Relaxed structures from a DFT study of the gas-phase ligand exchange Ru(acac)2(CO)2 + Si2H6 → RuH(acac)(CO)2 + CH3C(O)CHC(CH3)OSiH2SiH3; acac: acetylacetonate

They can include metastable forms and fragments. Learned potentials proposed many of the starting structures.

A free molecule (7 C, 8 H, 4 O and 1 Ru atoms, singlet), relaxed in ωB97X-D3(BJ):
20
pbc="F F F"
Ru -1.493 1.042 -0.678
C 1.258 0.528 2.659
H 2.08 -0.165 2.878
H 0.503 0.469 3.458
H 1.64 1.561 2.648
C 0.594 0.24 1.334
O -0.379 1.01 1.047
C 1.061 -0.82 0.54
H 1.909 -1.394 0.912
C 0.488 -1.223 -0.677
C 1.043 -2.424 -1.403
H 0.24 -3.164 -1.536
H 1.37 -2.114 -2.407
H 1.884 -2.887 -0.87
O -0.501 -0.662 -1.254
C -2.419 2.543 -0.075
O -2.96 3.48 0.297
C -2.532 0.98 -2.224
O -3.144 0.944 -3.191
H -0.639 2.053 -1.458

The products' complex (12 C, 20 H, 6 O, 1 Ru and 2 Si atoms, singlet), relaxed in ωB97X-D3(BJ):
41
pbc="F F F"
Ru -1.724 0.034 1.317
C 0.216 2.443 -4.442
H -0.394 3.345 -4.604
H 1.271 2.76 -4.438
H 0.046 1.732 -5.26
C -0.126 1.86 -3.102
O 0.023 2.726 -2.115
C -0.578 0.573 -2.975
H -0.65 -0.015 -3.89
C -1.111 -0.022 -1.771
C -1.808 -1.349 -1.887
H -2.895 -1.166 -1.914
H -1.526 -1.874 -2.809
H -1.585 -1.964 -1.004
O -1.038 0.567 -0.674
C 0.602 -3.773 1.463
H 1.395 -4.112 2.143
H -0.297 -4.392 1.6
H 0.943 -3.91 0.424
C 0.245 -2.316 1.663
O -0.771 -1.914 1.032
C 1.07 -1.523 2.495
H 1.875 -2.027 3.029
C 1.022 -0.124 2.577
C 2.041 0.601 3.425
H 1.533 0.976 4.329
H 2.877 -0.044 3.727
H 2.422 1.474 2.877
O 0.186 0.635 1.983
C -3.434 -0.351 0.738
O -4.508 -0.557 0.386
C -2.261 -0.207 3.061
O -2.592 -0.329 4.151
Si 0.731 2.552 -0.574
H -0.277 2.772 0.469
H -2.238 1.518 1.463
H 1.65 3.73 -0.562
Si 2.139 0.698 -0.564
H 2.946 0.776 -1.819
H 3.092 0.825 0.569
H 1.488 -0.63 -0.517
